Relaxed surfaces of MgIn3 (Pm-3m)

Miller indices refer to the conventional cell with roughly a = 4.6 Å. A slab's termination, or an adsorbate's site, needn't be the most stable one. Unless it was free, the lattice is the bulk crystal's, which may come from another functional.

A (111) slab (12 In and 4 Mg atoms), relaxed in r2SCAN:
16
Lattice="6.5019 0 0 3.2509 5.6308 0 0 0 22.3032" pbc="T T F"
In 1.628 0.94 7.173
In 4.874 0.94 7.173
In 3.251 3.751 7.173
Mg 6.502 3.754 7.363
Mg 3.251 1.877 9.848
In 6.502 1.845 9.863
In 4.849 4.708 9.863
In 8.155 4.708 9.863
In 3.251 0.031 12.44
In 1.653 2.8 12.44
In 4.849 2.8 12.44
Mg 0 0 12.455
Mg 6.502 3.754 14.94
In 1.623 0.937 15.13
In 4.879 0.937 15.13
In 3.251 3.757 15.13

A (111) slab with OH added as an adsorbate (1 H, 12 In, 4 Mg and 1 O atoms), relaxed in r2SCAN with the first 8 atoms held:
18
Lattice="6.5019 0 0 3.2509 5.6308 0 0 0 22.3032" pbc="T T F"
In 1.628 0.94 5.923
In 4.874 0.94 5.923
In 3.251 3.751 5.923
Mg 6.502 3.754 6.113
In 6.502 1.845 8.613
Mg 3.251 1.877 8.598
In 4.849 4.708 8.613
In 8.155 4.708 8.613
In 8.121 2.83 11.067
In 3.217 0.033 11.231
In 4.849 2.822 11.223
Mg 3.258 5.625 11.203
In 4.902 0.927 13.789
In 1.563 1.038 13.826
In 3.13 3.73 13.823
Mg 6.556 3.721 13.821
O 5.233 4.537 14.991
H 5.259 4.553 15.953

A (111) slab with O2H added as an adsorbate (1 H, 12 In, 4 Mg and 2 O atoms), relaxed in r2SCAN with the first 8 atoms held:
19
Lattice="6.5019 0 0 3.2509 5.6308 0 0 0 22.3032" pbc="T T F"
In 1.628 0.94 5.923
In 4.874 0.94 5.923
In 3.251 3.751 5.923
Mg 6.502 3.754 6.113
In 6.502 1.845 8.613
Mg 3.251 1.877 8.598
In 4.849 4.708 8.613
In 8.155 4.708 8.613
In 3.283 0.011 11.093
Mg 6.507 0.019 11.197
In 4.872 2.842 11.179
In 1.633 2.773 11.27
In 4.713 0.834 13.763
In 3.246 3.761 13.825
In 1.572 0.813 13.885
Mg 6.361 3.783 13.916
O 7.288 2.582 15.179
O 6.239 2.26 16.202
H 6.777 2.342 17

A (111) slab with O2H added as an adsorbate (1 H, 12 In, 4 Mg and 2 O atoms), relaxed in r2SCAN with the first 8 atoms held:
19
Lattice="6.5019 0 0 3.2509 5.6308 0 0 0 22.3032" pbc="T T F"
In 1.628 0.94 5.923
In 4.874 0.94 5.923
In 3.251 3.751 5.923
Mg 6.502 3.754 6.113
In 6.502 1.845 8.613
Mg 3.251 1.877 8.598
In 4.849 4.708 8.613
In 8.155 4.708 8.613
In 3.276 0.014 11.209
Mg 0.052 0.051 11.216
In 4.932 2.818 11.241
In 8.116 2.847 11.207
In 3.193 3.797 13.64
In 4.93 1.058 13.917
In 1.781 0.706 13.995
O 6.697 1.835 14.861
Mg 6.946 3.713 14.854
O 5.781 5.004 15.679
H 5.091 4.769 16.308
